Relaxed surfaces of AlGa2N3 (Cmc21)

Miller indices refer to the conventional cell with roughly a = 3.2 Å, b = 16.4 Å, c = 5.1 Å. A slab's termination, or an adsorbate's site, needn't be the most stable one. Unless it was free, the lattice is the bulk crystal's, which may come from another functional.

A (010) slab (4 Al, 8 Ga and 12 N atoms), relaxed in r2SCAN+rVV10 with the first 8 atoms held:
24
Lattice="3.152 0 0 0 5.1141 0 0 0 28.4717" pbc="T T F"
N 0 0.667 12.397
Al 0 2.563 12.433
N 1.576 3.154 13.3
Ga 1.576 5.113 13.321
N 1.576 0.609 15.16
Ga 1.576 2.55 15.151
N 0 3.166 16.084
Ga 0 5.107 16.094
N 0 0.605 6.979
Ga 0 2.393 7.228
Ga 1.576 0.014 7.815
N 1.576 3.193 7.891
N 1.576 0.597 9.761
Ga 1.576 2.54 9.782
Al 0 0.019 10.615
N 0 3.23 10.663
N 0 0.604 17.95
Ga 0 2.573 17.94
Al 1.576 5.111 18.776
N 1.576 3.223 18.851
N 1.576 0.693 20.594
Al 1.576 2.592 20.701
Ga 0 4.971 21.249
N 0 3.174 21.443

A (130) slab (8 Al, 16 Ga and 24 N atoms), relaxed in r2SCAN+rVV10:
48
Lattice="5.1141 0 0 0 9.4486 0 0 0 23.0866" pbc="T T F"
N 3.174 7.104 6.977
N 3.252 0.826 7.055
N 3.184 3.891 7.051
Ga 4.978 3.914 7.25
Ga 4.965 7.105 7.241
Al 4.998 0.791 7.279
Al 2.595 2.343 7.826
Ga 2.586 5.51 7.787
Ga 2.595 8.69 7.818
N 0.7 2.327 7.864
N 0.651 5.517 7.874
N 0.636 8.691 7.933
N 3.158 2.317 9.707
N 3.174 5.525 9.719
N 3.236 8.696 9.747
Ga 5.104 2.338 9.763
Ga 5.105 5.531 9.771
Al 0.007 8.663 9.774
N 0.681 0.75 10.61
Al 2.58 0.775 10.609
N 0.624 3.932 10.629
Ga 2.57 3.926 10.597
Ga 2.576 7.112 10.623
N 0.614 7.125 10.664
N 3.171 0.746 12.423
Ga 0.019 0.759 12.464
Ga 0.013 3.946 12.49
N 3.181 3.939 12.458
Al 0.023 7.097 12.477
N 3.238 7.122 12.477
Ga 2.548 2.341 13.315
Ga 2.547 5.533 13.324
N 0.679 8.624 13.34
Al 2.564 8.657 13.313
N 0.617 2.347 13.368
N 0.601 5.554 13.38
N 3.208 2.354 15.212
N 3.257 5.544 15.223
N 3.193 8.629 15.153
Ga 0.029 2.361 15.3
Al 0.038 5.529 15.26
Ga 0.038 8.63 15.268
Ga 2.408 0.766 15.846
Ga 2.421 3.957 15.837
Al 2.441 7.081 15.808
N 0.627 3.98 16.035
N 0.695 7.045 16.032
N 0.617 0.768 16.109

A (150) slab (10 Al, 20 Ga and 30 N atoms), relaxed in r2SCAN+rVV10 with the first 24 atoms held:
60
Lattice="5.1141 0 0 0 11.3586 0 0 0 25.0276" pbc="T T F"
N 0.597 2.007 10.531
Ga 2.556 1.992 10.516
N 3.154 6.74 10.714
Ga 5.113 6.755 10.728
N 0.667 4.997 11.222
Al 2.563 5.022 11.247
N 3.166 9.839 11.51
Ga 5.107 9.846 11.517
N 0.609 8.08 12.004
Ga 2.55 8.073 11.997
Al 0.006 1.538 12.267
N 3.224 1.564 12.292
N 0.597 11.179 12.801
Ga 2.556 11.163 12.786
N 3.154 4.554 12.984
Ga 5.113 4.569 12.998
N 0.667 2.81 13.493
Al 2.563 2.836 13.517
N 3.166 7.652 13.78
Ga 5.107 7.659 13.787
N 0.609 5.893 14.274
Ga 2.55 5.886 14.267
Al 0.006 10.71 14.537
N 3.224 10.735 14.562
N 3.181 2.863 6.915
Ga 4.982 2.734 7.187
N 0.63 1.071 7.445
Ga 2.438 1.318 7.597
N 3.247 5.931 7.766
Al 4.995 5.833 7.965
Ga 2.585 4.218 8.142
N 0.622 4.176 8.234
N 3.18 8.914 8.505
Ga 4.981 8.896 8.693
N 0.696 7.194 8.898
Al 2.594 7.215 8.89
N 3.177 0.655 9.23
Ga 5.113 0.658 9.204
Ga 2.568 10.239 9.684
N 0.635 10.273 9.726
N 3.218 3.745 10.015
Al 5.111 3.708 10.022
Ga 2.539 8.993 15.029
N 0.585 8.999 15.077
Ga 0.015 2.411 15.31
N 3.176 2.379 15.253
N 0.681 0.644 15.755
Al 2.575 0.68 15.816
N 3.204 5.446 16.102
Ga 0.03 5.438 16.159
Ga 2.415 3.738 16.33
N 0.613 3.684 16.567
Al 0.028 8.508 16.901
N 3.242 8.551 16.889
Ga 2.421 6.861 17.094
N 0.623 6.825 17.281
Ga 5.018 0.001 17.389
N 3.199 0.209 17.492
Al 2.456 9.968 17.815
N 0.698 9.824 18.029

A (110) slab (8 Al, 16 Ga and 24 N atoms), relaxed in r2SCAN+rVV10:
48
Lattice="5.1141 0 0 0 8.3309 0 0 0 25.6515" pbc="T T F"
N 3.198 2.07 7.005
Ga 5.004 2.232 7.195
N 0.639 3.925 7.288
Ga 2.447 3.683 7.477
N 3.254 7.48 8.045
Al 2.593 0.839 8.257
N 0.693 0.857 8.285
Al 5.008 7.534 8.264
Ga 0.004 4.52 8.994
N 3.184 4.497 9.04
Ga 2.581 6.305 9.349
N 0.625 6.306 9.42
N 3.154 1.444 10.048
Ga 5.11 1.489 10.086
N 0.616 3.289 10.403
Ga 2.563 3.256 10.419
Al 0.01 6.845 11.142
N 3.232 6.878 11.129
N 0.674 0.259 11.424
Al 2.576 0.289 11.425
Ga 0.002 3.888 12.139
N 3.175 3.875 12.143
N 0.607 5.698 12.509
Ga 2.565 5.68 12.49
N 3.164 0.844 13.143
Ga 0.008 0.863 13.161
N 0.618 2.667 13.508
Ga 2.56 2.654 13.513
Al 0.019 6.253 14.227
N 3.231 6.283 14.228
N 0.675 7.995 14.522
Al 2.567 8.028 14.509
Ga 0.006 3.286 15.233
N 3.173 3.254 15.248
N 0.597 5.098 15.604
Ga 2.553 5.053 15.566
N 3.182 0.236 16.232
Ga 0.023 0.237 16.302
N 0.627 2.045 16.611
Ga 2.561 2.022 16.657
Al 0.036 5.703 17.394
N 3.25 5.685 17.367
Al 2.451 7.339 17.387
N 0.697 7.393 17.607
Ga 5.004 2.859 18.174
N 3.196 2.617 18.363
Ga 2.447 4.31 18.457
N 0.641 4.472 18.646

A (150) slab (20 Al, 40 Ga and 60 N atoms), relaxed in r2SCAN+rVV10:
120
Lattice="5.1141 0 0 0 22.7171 0 0 0 25.7845" pbc="T T F"
N 3.188 14.186 6.905
Ga 4.989 14.059 7.181
N 0.638 12.399 7.455
Ga 2.446 12.648 7.607
N 3.262 5.903 7.763
N 3.251 17.269 7.763
Al 5.02 5.756 7.982
Al 4.999 17.171 7.972
Ga 2.592 15.553 8.116
N 0.629 15.508 8.219
N 0.649 4.156 8.306
Ga 2.466 4.371 8.409
N 3.188 8.906 8.529
N 3.182 20.255 8.498
Ga 4.991 8.867 8.735
Ga 4.978 20.228 8.693
N 0.692 7.168 8.911
Al 2.592 7.215 8.89
N 0.696 18.535 8.906
Al 2.593 18.562 8.878
N 3.175 0.699 9.203
Ga 0.007 11.983 9.213
N 3.186 11.996 9.244
Ga 4.975 0.636 9.46
Ga 2.586 21.661 9.591
Ga 2.571 10.227 9.711
N 0.649 21.644 9.675
N 0.639 10.251 9.767
Al 0.024 3.683 9.981
N 3.246 3.731 10.044
Al 0.011 15.033 10.005
N 3.233 15.079 9.991
N 0.624 1.986 10.543
Ga 2.574 1.962 10.466
N 0.611 13.329 10.534
Ga 2.573 13.341 10.528
N 3.154 6.723 10.719
N 3.156 18.088 10.699
Ga 5.113 6.72 10.775
Ga 5.103 18.095 10.754
N 0.675 4.969 11.242
N 0.678 16.34 11.184
Al 2.581 16.365 11.198
Al 2.574 5.015 11.272
N 3.175 9.843 11.546
N 3.171 21.215 11.473
Ga 5.105 21.205 11.523
Ga 5.112 9.845 11.575
N 0.618 8.066 12.019
Ga 2.566 8.064 11.993
N 0.621 19.443 11.978
Ga 2.572 19.446 11.951
Al 0.012 1.547 12.294
N 3.237 1.571 12.286
Al 0.019 12.887 12.272
N 3.238 12.916 12.303
N 0.608 11.181 12.834
Ga 2.566 11.166 12.806
N 0.611 22.539 12.778
Ga 2.575 22.526 12.752
Ga 0.018 4.565 13.032
N 3.169 4.552 13.006
Ga 0.009 15.925 12.978
N 3.165 15.909 12.951
N 0.68 2.803 13.499
Al 2.569 2.827 13.491
N 0.68 14.175 13.481
Al 2.576 14.204 13.512
Ga 0.015 7.644 13.834
N 3.178 7.647 13.806
Ga 0.009 19.026 13.791
N 3.175 19.025 13.765
N 0.618 17.247 14.238
Ga 2.555 17.245 14.21
N 0.614 5.876 14.311
Ga 2.547 5.885 14.262
Al 0.017 22.076 14.512
N 3.232 22.122 14.542
Al 0.024 10.725 14.587
N 3.235 10.751 14.6
Ga 2.546 8.996 15.03
Ga 2.556 20.37 15.009
N 0.599 9.003 15.086
N 0.597 20.368 15.065
N 3.181 2.388 15.242
Ga 0.017 2.411 15.318
Ga 0.016 13.75 15.257
N 3.168 13.762 15.25
N 0.688 0.643 15.741
Al 2.581 0.691 15.803
N 0.676 12.012 15.794
Al 2.568 12.058 15.779
N 3.196 16.84 16.017
N 3.206 5.447 16.109
Ga 0.014 16.863 16.074
Ga 0.029 5.43 16.193
Ga 2.418 3.738 16.324
N 0.629 15.095 16.541
N 0.618 3.675 16.582
Ga 2.564 15.108 16.571
Al 0.036 8.528 16.907
N 3.253 8.556 16.879
Al 0.035 19.876 16.895
N 3.249 19.923 16.873
Ga 2.433 18.224 17.049
Ga 2.421 6.862 17.091
N 0.625 6.836 17.286
N 0.631 18.185 17.255
Ga 5.024 0.003 17.375
N 3.206 0.217 17.478
N 3.186 11.582 17.566
Ga 0.035 11.538 17.668
Al 2.442 9.919 17.812
Al 2.463 21.335 17.802
N 0.694 9.821 18.022
N 0.705 21.188 18.021
Ga 5.003 14.442 18.177
N 3.195 14.692 18.329
Ga 2.432 13.032 18.604
N 0.631 12.904 18.88
